Relaxed point defects in Si3N4 (P31c)

Each is one defect in a periodic cell, named by the atoms that it adds and removes. Nearby atoms may have rearranged, and its site needn't be the most stable one. Unless it was free, the lattice is the bulk crystal's, which may come from another functional.

Al in place of one Si atom (AlN96Si71, charge -1), relaxed in r2SCAN:
168
Lattice="0 13.4276 0 11.6287 6.7138 0 -3.8762 6.7138 -11.2382" pbc="T T T"
Si -2.307 10.539 -11.235
Si -1.347 16.867 -11.236
Si 7.547 19.596 -11.222
N 5.108 17.966 -11.077
N -2.658 8.846 -11.015
N 1.247 11.325 -11.018
N -2.418 13.39 -11.038
N 5.305 13.407 -11.023
N 1.211 15.568 -11.023
N -2.629 18.025 -11.019
N 1.403 20.125 -11.026
N 5.071 22.285 -11.021
N 2.716 9.389 -9.697
N -1.684 11.115 -9.701
N 2.857 13.12 -9.704
N 6.592 16.042 -9.704
N -1.152 16.052 -9.702
N 2.181 17.836 -9.703
N -1.033 19.841 -9.708
N 6.807 19.879 -9.717
N 6.068 24.54 -9.709
Si 1.323 12.309 -9.591
Si 6.122 12.846 -9.596
Si -1.62 12.853 -9.598
N 0.013 13.434 -9.591
N 7.752 13.427 -9.591
Si 0.323 15.135 -9.594
Si 8.059 15.134 -9.596
Si -2.56 19.022 -9.596
Al 5.191 19.026 -9.58
Si 2.236 19.584 -9.594
N 3.798 20.209 -9.584
Si 4.165 21.85 -9.591
N -0.003 8.955 -8.734
N 3.879 15.659 -8.731
N 7.766 22.397 -8.723
Si -0.229 7.266 -8.424
Si 1.568 9.613 -8.428
Si -1.353 9.99 -8.425
Si 3.661 13.979 -8.425
Si -2.296 16.326 -8.423
Si 5.453 16.326 -8.409
Si 2.539 16.712 -8.425
Si 7.553 20.697 -8.444
Si 6.402 23.412 -8.427
N -2.631 8.828 -8.208
N 1.202 11.3 -8.204
N 5.299 13.436 -8.206
N -2.426 13.466 -8.21
N 1.254 15.543 -8.208
N -2.655 18.015 -8.209
N 1.397 20.155 -8.198
N 5.118 22.268 -8.209
N 5.101 17.959 -8.119
N -1.034 7.021 -6.891
N 2.185 9.024 -6.899
N -1.164 10.811 -6.89
N 6.594 10.814 -6.897
N 2.851 13.729 -6.892
N -1.677 15.748 -6.892
N 6.078 15.719 -6.881
N 2.705 17.521 -6.882
N 6.739 20.461 -6.898
Si 2.251 7.283 -6.794
Si 0.31 11.728 -6.781
Si 8.07 11.725 -6.79
N 0.007 13.43 -6.773
N 7.754 13.422 -6.783
Si -1.621 14.013 -6.785
Si 6.124 13.997 -6.783
Si 9.064 14.55 -6.784
Si 1.323 14.552 -6.786
Si 4.197 18.42 -6.769
N 3.88 20.133 -6.767
Si 5.196 21.258 -6.797
N 3.874 11.184 -5.932
N -0.001 17.908 -5.922
N 7.747 17.903 -5.924
Si -0.22 6.168 -5.617
Si 2.525 10.147 -5.622
Si 5.449 10.533 -5.623
Si 3.657 12.871 -5.619
Si -1.348 16.872 -5.617
Si 6.394 16.863 -5.614
Si 1.569 17.252 -5.614
Si 9.317 17.25 -5.615
Si 7.531 19.595 -5.625
N 1.424 6.693 -5.401
N 5.084 8.847 -5.405
N 1.247 11.31 -5.399
N 9 11.313 -5.408
N 5.297 13.397 -5.399
N 1.21 15.562 -5.398
N 8.961 15.562 -5.398
N 5.112 18.01 -5.366
N 9.181 20.116 -5.403
N -1.156 2.614 -4.092
N -1.028 6.409 -4.085
N 2.719 9.331 -4.088
N 6.063 11.109 -4.091
N 2.851 13.119 -4.086
N 6.596 16.045 -4.074
N 2.183 17.827 -4.079
N 9.941 17.824 -4.085
N 6.727 19.835 -4.085
Si 2.25 6.135 -3.98
N 3.881 6.71 -3.966
Si 4.193 8.41 -3.982
Si 1.319 12.303 -3.975
Si 9.068 12.304 -3.984
Si 6.123 12.844 -3.976
N 0.002 13.424 -3.97
N 7.752 13.426 -3.982
Si 0.315 15.127 -3.976
Si 8.067 15.127 -3.972
Si 5.197 19.014 -3.966
Si 9.999 19.559 -3.977
N 7.755 8.949 -3.119
N 0.003 8.95 -3.122
N 3.878 15.666 -3.117
Si -0.22 7.261 -2.803
Si 7.535 7.262 -2.811
Si 1.575 9.6 -2.81
Si 9.331 9.601 -2.811
Si 6.401 9.987 -2.811
Si 3.657 13.978 -2.808
Si 5.452 16.317 -2.8
Si 2.526 16.701 -2.804
Si 10.278 16.695 -2.809
N 1.43 6.741 -2.599
N 5.125 8.823 -2.598
N 1.211 11.288 -2.591
N 8.948 11.283 -2.619
N 5.3 13.451 -2.593
N 1.249 15.538 -2.592
N 9.003 15.536 -2.59
N 5.091 18.005 -2.578
N 9.176 20.154 -2.592
N 2.722 4.092 -1.273
N 6.733 7.027 -1.275
N 2.193 9.028 -1.278
N 9.972 9.013 -1.298
N 6.574 10.819 -1.293
N 2.844 13.729 -1.282
N 10.61 13.736 -1.276
N 6.066 15.742 -1.268
N 10.473 17.519 -1.278
Si 4.192 5.014 -1.162
N 3.888 6.716 -1.17
Si 2.259 7.291 -1.175
Si 10.005 7.291 -1.173
Si 5.2 7.84 -1.168
Si 0.316 11.722 -1.166
Si 8.075 11.71 -1.171
N 0.005 13.422 -1.162
N 7.755 13.42 -1.173
Si 6.128 14.002 -1.161
Si 1.317 14.55 -1.164
Si 9.073 14.54 -1.156
N 0.007 4.473 -0.314
N 3.873 11.191 -0.314
N 7.756 17.912 -0.324
Si 7.538 6.167 0
Si 10.265 10.156 -0.007
Si 5.452 10.547 0.001
Si 3.65 12.877 -0.002
Si 6.403 16.881 0.001
Si 9.323 17.249 -0.002

Zn in place of one Si atom (N48Si35Zn, charge -2), loosely relaxed in r2SCAN:
84
Lattice="3.8762 -6.7138 5.6191 -7.7524 0 5.6191 -3.8762 -6.7138 -5.6191" pbc="T T T"
N -3.878 -6.719 -3.983
N -2.662 -8.845 -2.621
N -6.329 -6.707 -2.592
N -2.627 -4.621 -2.588
N -1.598 -11.127 -1.302
N -5.092 -9.291 -1.314
N -8.792 -6.418 -1.29
N -1.029 -6.407 -1.271
N -1.169 -2.62 -1.278
Si -3.558 -8.455 -1.171
N -3.872 -6.744 -1.175
Si -5.497 -6.167 -1.152
N -5.541 -4.446 -1.246
Si -2.567 -5.614 -1.144
Si -1.378 -9.984 0.008
Si -6.187 -9.599 -0.012
Si -7.999 -7.277 -0.011
Si -0.193 -7.247 0.024
Si -5.25 -3.251 -0.016
Si -2.326 -2.892 -0.008
N -2.71 -9.005 0.126
N -6.378 -6.753 0.199
N -2.691 -4.565 0.211
N -1.156 -10.828 1.543
N -5.598 -9.026 1.531
N -8.8 -7.011 1.52
N -0.867 -6.911 1.504
N -5.033 -3.988 1.545
N -1.692 -2.313 1.514
Si 0.308 -11.728 1.643
Si -10.32 -7.842 1.633
Si -5.542 -7.274 1.635
N -4.05 -6.576 1.644
Si -3.611 -4.991 1.642
Si -1.632 -0.58 1.638
Zn -2.571 -7.801 1.659
N -3.87 -11.199 2.509
N -7.757 -4.474 2.499
N 0.025 -4.439 2.548
Si -4.089 -12.876 2.809
Si -2.289 -10.53 2.846
Si -5.208 -10.14 2.808
Si -7.996 -6.166 2.819
Si -0.18 -6.145 2.792
Si -6.185 -3.807 2.802
Si 1.6 -3.813 2.826
Si -9.114 -3.448 2.811
Si -1.357 -3.437 2.805
N -6.493 -11.316 3.016
N -6.382 -6.723 3.036
N 1.468 -6.673 3.03
N -2.635 -4.584 3.013
N -6.551 -2.127 3.049
N -2.602 -8.937 3.203
N -0.996 -6.372 4.342
N -5.57 -4.412 4.326
Si -6.434 -12.297 4.447
N -5.057 -9.33 4.351
N -3.856 -6.724 4.45
Si -5.486 -6.158 4.412
Si 2.274 -6.125 4.447
Si -2.549 -5.599 4.416
Si -3.552 -8.44 4.466
Si -7.448 -1.706 4.458
N -7.763 -8.949 5.32
N -0.01 -8.933 5.285
N -3.899 -2.25 5.3
Si -6.201 -9.593 5.621
Si -0.215 -7.248 5.604
Si -5.236 -3.293 5.61
N -6.533 -11.295 5.841
N -6.267 -6.762 5.799
N 1.433 -6.729 5.829
N -2.668 -4.582 5.814
N -6.515 -2.13 5.832
N -2.664 -8.835 5.889
N -5.027 -4.096 7.144
N -5.57 -9.031 7.161
N -1.016 -7.025 7.151
Si -3.549 -5.01 7.248
Si -2.551 -7.837 7.277
Si -5.498 -7.29 7.252
N -3.86 -6.71 7.275
N -3.859 -6.721 10.088

Zn in place of one Si atom (N48Si35Zn), loosely relaxed in r2SCAN:
84
Lattice="3.8762 -6.7138 5.6191 -7.7524 0 5.6191 -3.8762 -6.7138 -5.6191" pbc="T T T"
N -3.86 -6.703 -3.994
N -2.658 -8.853 -2.626
N -6.347 -6.698 -2.582
N -2.624 -4.566 -2.6
N -1.666 -11.258 -1.488
N -8.799 -6.374 -1.262
N -1.143 -6.403 -1.313
N -4.954 -9.353 -1.243
Si -3.531 -8.344 -1.225
N -3.928 -6.667 -1.197
Si -5.552 -6.119 -1.154
Si -2.634 -5.53 -1.192
N -5.641 -4.392 -1.173
N -1.145 -2.631 -1.244
Si -6.158 -9.605 -0.002
Si -0.864 -7.476 -0.024
Si -7.99 -7.27 -0.009
Si -2.305 -2.875 0.024
Zn -1.81 -10.357 0.099
N -2.396 -8.485 0.115
Si -5.231 -3.259 0.052
N -6.35 -6.752 0.221
N -2.7 -4.561 0.225
N -5.523 -9.031 1.524
N -8.786 -7.02 1.523
Si -10.312 -7.833 1.616
Si -5.535 -7.296 1.637
N -1.122 -6.938 1.585
N -5.034 -4.073 1.576
N -1.683 -2.297 1.553
Si -1.623 -0.553 1.643
Si 0.292 -11.692 1.655
Si -2.61 -7.775 1.73
N -3.927 -6.682 1.674
Si -3.572 -4.988 1.665
N -1.139 -10.849 1.758
N -0.005 -4.484 2.44
N -3.862 -11.19 2.484
N -7.741 -4.515 2.539
Si 1.57 -3.842 2.748
Si -4.106 -12.868 2.818
Si -5.207 -10.165 2.808
Si -7.997 -6.193 2.827
Si -0.213 -6.161 2.803
Si -6.185 -3.847 2.836
Si -1.325 -3.44 2.811
Si -2.301 -10.54 2.899
Si -9.065 -3.469 2.856
N -6.508 -11.298 3.012
N -2.685 -8.846 3.037
N 1.376 -6.823 2.995
N -6.363 -6.739 3.022
N -2.629 -4.574 3.044
N -6.533 -2.154 3.041
N -1.013 -6.385 4.35
Si -6.474 -12.272 4.447
N -4.953 -9.398 4.35
N -3.862 -6.713 4.448
Si -5.519 -6.211 4.422
Si 2.241 -6.206 4.379
N -5.589 -4.464 4.366
Si -3.543 -8.414 4.474
Si -2.549 -5.582 4.456
Si -7.423 -1.713 4.46
N -0.004 -8.944 5.332
N -3.86 -2.246 5.281
N -7.146 -8.258 5.387
Si -0.221 -7.253 5.628
Si -5.211 -3.291 5.591
Si -6.054 -9.586 5.659
N -6.636 -11.198 5.803
N -6.301 -7.05 5.755
N 1.432 -6.736 5.821
N -2.655 -4.576 5.841
N -6.479 -2.123 5.824
N -2.617 -8.801 5.857
N -5.042 -4.118 7.095
N -5.417 -9.093 7.185
N -1.032 -7.006 7.162
Si -2.556 -7.83 7.284
Si -5.489 -7.381 7.279
N -3.887 -6.712 7.274
Si -3.569 -5.011 7.256
N -3.866 -6.738 10.065

Zn in place of one Si atom (N48Si35Zn, charge -1, atomic moments summing to 0.7 μB), loosely relaxed in r2SCAN:
84
Lattice="3.8762 -6.7138 5.6191 -7.7524 0 5.6191 -3.8762 -6.7138 -5.6191" pbc="T T T"
N -3.878 -6.72 -3.951
N -2.666 -8.84 -2.608
N -6.329 -6.708 -2.588
N -2.628 -4.621 -2.583
N -1.603 -11.128 -1.3
N -5.093 -9.296 -1.311
N -8.787 -6.414 -1.286
N -1.022 -6.409 -1.275
N -1.167 -2.622 -1.277
Si -3.565 -8.467 -1.162
Si -5.513 -6.155 -1.156
N -5.547 -4.439 -1.249
N -3.877 -6.74 -1.101
Si -2.551 -5.609 -1.144
Si -1.367 -9.991 0.005
Si -6.194 -9.607 -0.017
Si -8.001 -7.277 -0.01
Si -0.192 -7.251 0.022
Si -5.25 -3.245 -0.023
Si -2.324 -2.883 -0.011
N -2.7 -8.998 0.136
N -6.369 -6.75 0.205
N -2.689 -4.566 0.212
N -1.155 -10.831 1.541
N -5.593 -9.038 1.53
N -8.796 -7.014 1.522
N -0.871 -6.902 1.5
N -5.045 -4.004 1.539
N -1.695 -2.312 1.516
Si 0.309 -11.728 1.648
Si -10.317 -7.842 1.64
Si -5.58 -7.307 1.637
N -4.028 -6.595 1.64
Si -3.597 -4.94 1.642
Si -1.633 -0.581 1.641
Zn -2.54 -7.826 1.663
N -3.871 -11.201 2.502
N -7.759 -4.471 2.494
N 0.026 -4.438 2.547
Si -4.092 -12.878 2.808
Si -2.291 -10.543 2.835
Si -5.215 -10.157 2.81
Si -7.998 -6.159 2.812
Si -0.172 -6.143 2.789
Si -6.195 -3.8 2.805
Si 1.6 -3.812 2.829
Si -9.116 -3.444 2.811
Si -1.349 -3.434 2.8
N -6.499 -11.324 3.016
N -6.367 -6.706 3.032
N 1.471 -6.674 3.03
N -2.635 -4.584 3.016
N -6.552 -2.121 3.043
N -2.599 -8.938 3.196
N -5.06 -9.335 4.345
N -0.995 -6.376 4.337
N -5.57 -4.403 4.326
N -3.864 -6.72 4.374
Si -5.499 -6.139 4.422
Si 2.275 -6.126 4.449
Si -2.535 -5.596 4.419
Si -6.433 -12.3 4.451
Si -3.563 -8.45 4.461
Si -7.447 -1.706 4.459
N -7.759 -8.95 5.316
N -0.01 -8.934 5.286
N -3.897 -2.247 5.3
Si -6.2 -9.6 5.623
Si -0.213 -7.246 5.605
Si -5.239 -3.285 5.615
N -6.535 -11.3 5.845
N -6.266 -6.764 5.798
N 1.435 -6.731 5.831
N -2.676 -4.587 5.813
N -6.516 -2.124 5.837
N -2.665 -8.828 5.878
N -1.016 -7.025 7.149
N -5.029 -4.09 7.147
N -5.57 -9.032 7.158
N -3.865 -6.711 7.247
Si -3.557 -5.01 7.249
Si -2.551 -7.831 7.273
Si -5.502 -7.295 7.253
N -3.858 -6.722 10.091

Ga in place of one Si atom (GaN48Si35, charge -1), loosely relaxed in r2SCAN:
84
Lattice="3.8762 -6.7138 5.6191 -7.7524 0 5.6191 -3.8762 -6.7138 -5.6191" pbc="T T T"
N -3.879 -6.717 -3.978
N -2.664 -8.847 -2.614
N -6.328 -6.699 -2.592
N -2.63 -4.613 -2.589
N -1.631 -11.122 -1.295
N -5.07 -9.306 -1.305
N -8.79 -6.416 -1.286
N -1.029 -6.404 -1.272
N -5.55 -4.431 -1.255
N -1.168 -2.62 -1.277
Si -3.559 -8.441 -1.179
N -3.873 -6.735 -1.166
Si -5.502 -6.157 -1.155
Si -2.566 -5.604 -1.153
Si -1.364 -9.988 -0.001
Si -6.181 -9.599 -0.009
Si -7.991 -7.272 -0.008
Si -0.195 -7.249 0.009
Si -5.242 -3.259 -0.008
Si -2.32 -2.891 -0.007
N -2.676 -8.939 0.149
N -6.363 -6.745 0.208
N -2.687 -4.57 0.215
N -1.159 -10.815 1.541
N -5.573 -9.025 1.531
N -8.794 -7.012 1.523
N -0.916 -6.95 1.512
N -5.036 -4.023 1.543
N -1.694 -2.314 1.52
Si 0.308 -11.727 1.644
Si -10.317 -7.839 1.634
Si -5.538 -7.278 1.638
N -3.996 -6.62 1.647
Si -3.6 -4.991 1.643
Si -1.632 -0.58 1.639
Ga -2.569 -7.82 1.658
N -3.874 -11.198 2.506
N -7.758 -4.472 2.5
N 0.018 -4.451 2.529
Si -4.094 -12.879 2.809
Si -2.297 -10.544 2.838
Si -5.216 -10.147 2.813
Si -7.99 -6.162 2.815
Si -0.189 -6.148 2.798
Si -6.187 -3.81 2.806
Si 1.592 -3.816 2.816
Si -9.113 -3.443 2.81
Si -1.355 -3.44 2.803
N -6.501 -11.314 3.02
N -6.367 -6.712 3.034
N 1.453 -6.679 3.025
N -2.633 -4.594 3.016
N -6.549 -2.128 3.042
N -2.629 -8.914 3.151
N -1.007 -6.387 4.337
N -5.565 -4.408 4.33
Si -6.436 -12.301 4.447
N -5.051 -9.334 4.353
N -3.861 -6.723 4.445
Si -5.491 -6.148 4.424
Si 2.265 -6.129 4.446
Si -2.551 -5.595 4.431
Si -3.561 -8.435 4.472
Si -7.446 -1.705 4.455
N -7.758 -8.948 5.317
N -0.009 -8.94 5.291
N -3.888 -2.245 5.306
Si -6.195 -9.601 5.622
Si -0.216 -7.254 5.609
Si -5.233 -3.284 5.612
N -6.542 -11.296 5.839
N -6.286 -6.751 5.811
N 1.43 -6.73 5.83
N -2.665 -4.579 5.823
N -6.512 -2.122 5.832
N -2.654 -8.835 5.873
N -1.019 -7.026 7.15
N -5.029 -4.095 7.144
N -5.57 -9.029 7.156
Si -2.553 -7.837 7.273
Si -5.498 -7.291 7.254
N -3.864 -6.712 7.269
Si -3.554 -5.011 7.252
N -3.866 -6.719 10.083

Ga in place of one Si atom (GaN48Si35, charge +1), loosely relaxed in r2SCAN:
84
Lattice="3.8762 -6.7138 5.6191 -7.7524 0 5.6191 -3.8762 -6.7138 -5.6191" pbc="T T T"
N -3.88 -6.716 -3.955
N -2.665 -8.841 -2.611
N -6.324 -6.687 -2.595
N -2.627 -4.611 -2.593
N -1.636 -11.119 -1.304
N -5.071 -9.311 -1.311
N -8.784 -6.407 -1.291
N -1.021 -6.397 -1.282
N -5.552 -4.425 -1.263
N -1.167 -2.615 -1.284
Si -3.57 -8.457 -1.182
Si -5.519 -6.14 -1.156
Si -2.544 -5.586 -1.157
N -3.87 -6.73 -1.128
Si -1.354 -9.996 -0.014
Si -6.192 -9.599 -0.019
Si -7.996 -7.271 -0.017
Si -0.182 -7.242 -0.014
Si -5.239 -3.253 -0.023
Si -2.32 -2.88 -0.018
N -2.664 -8.929 0.144
N -6.358 -6.751 0.204
N -2.689 -4.563 0.21
N -1.157 -10.808 1.531
N -5.575 -9.029 1.521
N -8.791 -7.006 1.518
N -0.902 -6.933 1.495
N -5.041 -4.02 1.53
N -1.699 -2.31 1.515
Si 0.309 -11.713 1.643
Si -10.303 -7.836 1.632
Si -5.56 -7.301 1.634
N -3.984 -6.626 1.641
Si -3.598 -4.954 1.635
Si -1.644 -0.583 1.637
Ga -2.529 -7.828 1.657
N -3.874 -11.195 2.489
N -7.757 -4.463 2.483
N 0.02 -4.444 2.513
Si -4.095 -12.875 2.802
Si -2.297 -10.551 2.825
Si -5.221 -10.153 2.8
Si -7.992 -6.145 2.798
Si -0.176 -6.137 2.794
Si -6.191 -3.8 2.796
Si 1.598 -3.814 2.805
Si -9.11 -3.436 2.804
Si -1.353 -3.434 2.788
N -6.502 -11.317 3.013
N -6.359 -6.694 3.022
N 1.462 -6.672 3.016
N -2.626 -4.599 3.006
N -6.551 -2.118 3.034
N -2.636 -8.916 3.139
N -5.058 -9.336 4.34
N -0.998 -6.384 4.325
N -5.568 -4.394 4.32
Si -6.425 -12.293 4.445
N -3.861 -6.719 4.403
Si -5.501 -6.121 4.416
Si 2.261 -6.122 4.443
Si -2.53 -5.586 4.425
Si -3.573 -8.452 4.464
Si -7.448 -1.71 4.452
N -7.757 -8.941 5.306
N -0.009 -8.934 5.277
N -3.89 -2.239 5.292
Si -6.193 -9.601 5.618
Si -0.213 -7.25 5.601
Si -5.232 -3.277 5.604
N -6.55 -11.292 5.835
N -6.273 -6.753 5.797
N 1.434 -6.73 5.824
N -2.671 -4.58 5.812
N -6.512 -2.115 5.832
N -2.651 -8.822 5.859
N -5.575 -9.028 7.15
N -1.014 -7.019 7.141
N -5.028 -4.087 7.136
Si -5.502 -7.299 7.247
N -3.863 -6.709 7.246
Si -3.557 -4.997 7.245
Si -2.539 -7.832 7.267
N -3.863 -6.714 10.087

Ga in place of one Si atom (GaN48Si35, atomic moments summing to 0.7 μB), loosely relaxed in r2SCAN:
84
Lattice="3.8762 -6.7138 5.6191 -7.7524 0 5.6191 -3.8762 -6.7138 -5.6191" pbc="T T T"
N -3.879 -6.722 -3.946
N -2.663 -8.847 -2.606
N -6.327 -6.704 -2.59
N -2.63 -4.618 -2.587
N -1.63 -11.128 -1.299
N -5.072 -9.31 -1.308
N -8.787 -6.418 -1.288
N -1.023 -6.409 -1.278
N -5.551 -4.434 -1.259
N -1.166 -2.625 -1.282
Si -3.561 -8.464 -1.173
Si -5.518 -6.151 -1.155
Si -2.546 -5.597 -1.152
N -3.873 -6.738 -1.103
Si -1.356 -10 -0.006
Si -6.188 -9.607 -0.019
Si -7.998 -7.278 -0.012
Si -0.188 -7.258 -0.002
Si -5.241 -3.257 -0.019
Si -2.318 -2.885 -0.013
N -2.672 -8.949 0.154
N -6.362 -6.751 0.209
N -2.685 -4.571 0.214
N -1.157 -10.821 1.538
N -5.573 -9.039 1.525
N -8.793 -7.017 1.521
N -0.909 -6.941 1.5
N -5.044 -4.029 1.534
N -1.696 -2.317 1.517
Si 0.31 -11.726 1.645
Si -10.312 -7.846 1.637
Si -5.57 -7.31 1.636
N -3.987 -6.63 1.647
Si -3.593 -4.951 1.64
Si -1.637 -0.587 1.64
Ga -2.524 -7.847 1.658
N -3.874 -11.207 2.498
N -7.758 -4.474 2.489
N 0.022 -4.453 2.523
Si -4.096 -12.886 2.805
Si -2.299 -10.557 2.829
Si -5.218 -10.164 2.808
Si -7.996 -6.158 2.804
Si -0.179 -6.148 2.792
Si -6.194 -3.807 2.801
Si 1.595 -3.819 2.815
Si -9.112 -3.445 2.806
Si -1.345 -3.439 2.795
N -6.503 -11.325 3.015
N -6.363 -6.707 3.026
N 1.459 -6.683 3.02
N -2.628 -4.597 3.011
N -6.551 -2.127 3.037
N -2.629 -8.924 3.146
N -5.056 -9.342 4.344
N -1.003 -6.393 4.328
N -5.566 -4.404 4.323
Si -6.433 -12.305 4.446
N -3.864 -6.726 4.379
Si -5.507 -6.134 4.42
Si 2.264 -6.132 4.444
Si -2.532 -5.592 4.425
Si -3.568 -8.459 4.464
Si -7.447 -1.711 4.454
N -7.757 -8.953 5.309
N -0.008 -8.943 5.283
N -3.889 -2.248 5.3
Si -6.197 -9.61 5.619
Si -0.211 -7.257 5.604
Si -5.235 -3.283 5.611
N -6.543 -11.303 5.838
N -6.28 -6.757 5.802
N 1.434 -6.734 5.829
N -2.67 -4.587 5.815
N -6.514 -2.123 5.834
N -2.654 -8.832 5.864
N -1.017 -7.031 7.143
N -5.03 -4.095 7.141
N -5.572 -9.035 7.151
Si -5.501 -7.302 7.249
N -3.865 -6.716 7.234
Si -3.558 -5.01 7.247
Si -2.547 -7.84 7.268
N -3.865 -6.724 10.083

Mn in place of one Si atom (MnN48Si35, charge +3), loosely relaxed in r2SCAN:
84
Lattice="3.8762 -6.7138 5.6191 -7.7524 0 5.6191 -3.8762 -6.7138 -5.6191" pbc="T T T"
N -3.885 -6.718 -3.971
N -2.658 -8.843 -2.607
N -6.324 -6.678 -2.589
N -2.641 -4.592 -2.595
N -1.711 -11.129 -1.296
N -5.017 -9.354 -1.269
N -8.781 -6.391 -1.266
N -1.037 -6.403 -1.288
N -5.561 -4.404 -1.263
N -1.168 -2.614 -1.273
Si -3.578 -8.423 -1.224
Si -5.516 -6.136 -1.151
Si -2.561 -5.578 -1.164
N -3.868 -6.726 -1.149
Mn -1.288 -10.004 0.007
Si -6.18 -9.607 0
Si -7.972 -7.26 0
Si -0.216 -7.159 0.008
Si -5.222 -3.268 0.012
Si -2.309 -2.891 0.002
N -2.575 -8.853 0.214
N -6.326 -6.737 0.226
N -2.667 -4.582 0.22
N -5.534 -9.034 1.522
N -8.788 -7 1.523
N -1.024 -7.01 1.532
N -5.039 -4.098 1.534
N -1.693 -2.32 1.536
N -1.184 -10.819 1.564
Si -10.3 -7.83 1.623
Si -5.514 -7.306 1.645
Si -3.566 -4.995 1.644
Si 0.341 -11.752 1.65
Si -2.538 -7.813 1.705
N -3.868 -6.722 1.651
Si -1.643 -0.594 1.652
N -3.897 -11.198 2.504
N -7.758 -4.475 2.502
N 0.002 -4.481 2.503
Si 1.563 -3.805 2.745
Si -4.105 -12.889 2.816
Si -5.248 -10.16 2.802
Si -7.969 -6.161 2.792
Si -0.22 -6.167 2.832
Si -6.181 -3.821 2.806
Si -9.099 -3.435 2.823
Si -1.366 -3.445 2.808
Si -2.364 -10.55 2.871
N -6.53 -11.306 3.028
N -2.667 -8.856 3.039
N -6.331 -6.703 3.03
N 1.423 -6.699 3.025
N -2.631 -4.606 3.029
N -6.552 -2.137 3.025
N -5.043 -9.338 4.338
N -1.029 -6.411 4.346
N -5.562 -4.396 4.334
Si -6.437 -12.309 4.433
Si -5.506 -6.116 4.438
Si -7.439 -1.723 4.45
Si -3.57 -8.417 4.47
N -3.877 -6.715 4.451
Si 2.242 -6.199 4.454
Si -2.551 -5.585 4.457
N -7.731 -8.887 5.313
N 0 -8.949 5.308
N -3.867 -2.23 5.303
Si -6.139 -9.611 5.629
Si -0.231 -7.269 5.627
Si -5.217 -3.266 5.6
N -6.641 -11.264 5.803
N -2.635 -8.83 5.84
N -6.321 -6.718 5.838
N 1.418 -6.727 5.847
N -2.667 -4.578 5.837
N -6.504 -2.115 5.833
N -5.031 -4.092 7.137
N -5.578 -9.03 7.153
N -1.029 -7.021 7.158
Si -3.563 -5.009 7.249
Si -2.55 -7.841 7.265
Si -5.503 -7.295 7.26
N -3.875 -6.717 7.26
N -3.873 -6.722 10.076

Mn in place of one Si atom (MnN48Si35, charge +1, atomic moments summing to 1.9 μB), loosely relaxed in r2SCAN:
84
Lattice="3.8762 -6.7138 5.6191 -7.7524 0 5.6191 -3.8762 -6.7138 -5.6191" pbc="T T T"
N -3.883 -6.719 -3.974
N -2.659 -8.85 -2.604
N -6.331 -6.687 -2.587
N -2.628 -4.599 -2.594
N -1.698 -11.158 -1.344
N -5.023 -9.347 -1.272
N -8.787 -6.385 -1.261
N -1.027 -6.388 -1.282
N -5.572 -4.405 -1.259
N -1.164 -2.62 -1.273
Si -3.553 -8.431 -1.185
N -3.869 -6.726 -1.163
Si -5.505 -6.143 -1.159
Si -2.565 -5.589 -1.164
Mn -1.238 -10.043 -0.013
Si -6.179 -9.603 0
Si -7.973 -7.259 0.003
Si -0.228 -7.177 0.017
Si -5.227 -3.271 0.013
Si -2.309 -2.892 0.005
N -2.593 -8.836 0.218
N -6.329 -6.735 0.223
N -2.673 -4.581 0.217
N -5.559 -9.03 1.531
N -8.788 -7.003 1.529
N -1.028 -7.011 1.543
N -5.034 -4.096 1.537
N -1.693 -2.318 1.537
N -1.163 -10.814 1.605
Si -10.309 -7.835 1.633
Si -5.506 -7.297 1.643
N -3.871 -6.724 1.644
Si -3.564 -5.016 1.643
Si -1.639 -0.588 1.649
Si 0.323 -11.748 1.662
Si -2.548 -7.836 1.663
N -3.89 -11.192 2.504
N -7.752 -4.471 2.49
N -0.009 -4.481 2.484
Si -4.103 -12.88 2.819
Si -5.241 -10.158 2.803
Si -7.968 -6.156 2.801
Si -0.228 -6.161 2.827
Si -6.179 -3.819 2.806
Si 1.553 -3.817 2.756
Si -9.097 -3.438 2.819
Si -1.36 -3.446 2.811
Si -2.346 -10.533 2.859
N -6.527 -11.306 3.025
N -2.667 -8.845 3.041
N -6.331 -6.697 3.029
N 1.409 -6.716 3.026
N -2.635 -4.604 3.029
N -6.549 -2.135 3.027
N -5.03 -9.339 4.34
N -5.565 -4.395 4.335
Si -6.454 -12.309 4.434
N -1.03 -6.406 4.353
Si 2.242 -6.19 4.446
Si -5.503 -6.123 4.444
Si -3.561 -8.405 4.463
N -3.879 -6.71 4.458
Si -2.561 -5.588 4.455
Si -7.438 -1.714 4.453
N -0.002 -8.951 5.312
N -7.703 -8.871 5.296
N -3.872 -2.23 5.302
Si -6.141 -9.598 5.623
Si -0.228 -7.266 5.629
Si -5.221 -3.266 5.605
N -6.653 -11.256 5.805
N -2.634 -8.827 5.843
N -6.327 -6.71 5.842
N 1.419 -6.735 5.843
N -2.669 -4.576 5.836
N -6.505 -2.114 5.834
N -5.037 -4.095 7.132
N -5.569 -9.028 7.153
N -1.03 -7.019 7.162
Si -2.56 -7.835 7.266
Si -5.504 -7.288 7.259
N -3.879 -6.713 7.267
Si -3.568 -5.012 7.251
N -3.877 -6.727 10.074
